Relaxed structures from a DFT study of the gas-phase silylation Mo(N(CH3)2)4 + SiH4 → Mo(N(CH3)2)3(SiH3) + HN(CH3)2

They can include metastable forms and fragments. Learned potentials proposed many of the starting structures.

A free molecule (6 C, 21 H, 1 Mo, 3 N and 1 Si atoms, triplet), relaxed in ωB97X-D3(BJ):
32
pbc="F F F"
Mo -0.032 0.018 -0.101
C 2.353 1.649 -1.188
H 2.766 2.548 -0.691
H 1.597 1.983 -1.912
H 3.177 1.167 -1.749
N 1.766 0.74 -0.224
C 2.707 0.295 0.788
H 2.223 -0.415 1.484
H 3.094 1.139 1.392
H 3.573 -0.231 0.341
C -0.303 -2.508 1.28
H -1.257 -3.053 1.422
H 0.526 -3.218 1.471
H -0.258 -1.729 2.063
N -0.214 -1.914 -0.041
C -0.308 -2.885 -1.112
H -0.202 -2.393 -2.089
H 0.488 -3.65 -1.029
H -1.283 -3.411 -1.096
C -0.994 1.451 2.217
H -1.704 1.043 2.963
H -0.967 2.551 2.339
H 0.012 1.073 2.478
N -1.351 1.067 0.864
C -2.646 1.567 0.451
H -2.885 1.225 -0.566
H -2.673 2.674 0.455
H -3.447 1.209 1.126
Si -0.802 0.429 -2.423
H 0.137 -0.114 -3.456
H -2.133 -0.194 -2.718
H -0.957 1.885 -2.74

A free molecule (6 C, 21 H, 1 Mo, 3 N and 1 Si atoms, singlet), relaxed in ωB97X-D3(BJ):
32
pbc="F F F"
Mo -0.299 -0.029 -0.202
C 2.484 0.308 0.669
H 3.423 -0.034 0.194
H 2.11 -0.515 1.301
H 2.737 1.159 1.332
N 1.488 0.669 -0.327
C 1.929 1.762 -1.173
H 1.134 2.038 -1.881
H 2.821 1.475 -1.764
H 2.2 2.659 -0.582
C 0.817 -2.681 -0.924
H 1.357 -3.359 -0.236
H 0.362 -3.295 -1.723
H 1.543 -1.996 -1.383
N -0.194 -1.92 -0.206
C -1.21 -2.737 0.435
H -1.976 -2.093 0.896
H -1.713 -3.396 -0.296
H -0.771 -3.374 1.225
C -1.314 0.572 2.584
H -2.354 0.703 2.939
H -0.658 1.183 3.234
H -1.043 -0.487 2.719
N -1.184 0.94 1.192
C -1.407 2.348 0.91
H -1.137 2.569 -0.138
H -0.798 2.999 1.566
H -2.471 2.625 1.029
Si -1.306 0.361 -2.442
H -0.452 -0.095 -3.588
H -2.664 -0.205 -2.732
H -1.456 1.845 -2.625

The products' complex (8 C, 28 H, 1 Mo, 4 N and 1 Si atoms, singlet), relaxed in ωB97X-D3(BJ):
42
pbc="F F F"
Mo -0.075 -0.38 -0.006
C 2.853 0.693 -0.093
H 3.778 0.092 -0.01
H 2.666 0.814 -1.17
H 3.078 1.685 0.348
N 1.751 0.011 0.562
C 2.138 -0.373 1.913
H 2.383 0.507 2.541
H 1.32 -0.922 2.405
H 3.029 -1.031 1.91
C -1.504 -2.915 0.151
H -1.583 -3.503 -0.782
H -1.675 -3.601 1.002
H -2.302 -2.157 0.15
N -0.201 -2.273 0.269
C 0.892 -3.229 0.227
H 0.813 -3.938 1.072
H 0.882 -3.814 -0.711
H 1.853 -2.704 0.292
C 0.317 2.857 -0.053
H 0.968 2.488 0.749
H 0.76 3.767 -0.496
H -0.652 3.12 0.387
N 0.124 1.799 -1.058
C -0.717 2.281 -2.166
H -1.651 2.702 -1.774
H -0.965 1.456 -2.845
H -0.207 3.075 -2.74
C -1.832 -0.1 2.211
H -1.761 0.703 2.972
H -2.82 -0.585 2.333
H -1.067 -0.856 2.449
N -1.652 0.415 0.858
C -2.648 1.421 0.572
H -2.555 2.32 1.216
H -2.6 1.726 -0.478
H -3.663 1.014 0.743
Si 0.282 -0.936 -2.418
H 1.028 1.597 -1.464
H 1.043 0.12 -3.178
H -0.934 -1.171 -3.27
H 1.106 -2.175 -2.62
